Relaxed crystal structures

Mo2BeB (Amm2), relaxed in r2SCAN:
{"group": "Amm2", "cell": {"a": 3.172, "b": 3.166, "c": 8.601}, "sites": [["Mo", "2a", 0, 0, 0], ["Mo", "2b", 0.5, 0, 0.2961], ["Be", "2a", 0, 0, 0.711], ["B", "2b", 0.5, 0, 0.5816]]}

La2CuSi (Amm2), relaxed in r2SCAN:
{"group": "Amm2", "cell": {"a": 4.224, "b": 4.313, "c": 11.311}, "sites": [["La", "2a", 0, 0, 0], ["La", "2b", 0.5, 0, 0.2852], ["Cu", "2a", 0, 0, 0.6959], ["Si", "2b", 0.5, 0, 0.58]]}

Dy2AlGe (Amm2), relaxed in r2SCAN:
{"group": "Amm2", "cell": {"a": 3.996, "b": 4.328, "c": 10.889}, "sites": [["Dy", "2a", 0, 0, 0], ["Dy", "2b", 0.5, 0, 0.2836], ["Al", "2a", 0, 0, 0.7144], ["Ge", "2b", 0.5, 0, 0.5647]]}

Sc2GaGe (Amm2), relaxed in r2SCAN:
{"group": "Amm2", "cell": {"a": 3.801, "b": 4.049, "c": 10.104}, "sites": [["Sc", "2a", 0, 0, 0], ["Sc", "2b", 0.5, 0, 0.2755], ["Ga", "2a", 0, 0, 0.7224], ["Ge", "2b", 0.5, 0, 0.5542]]}
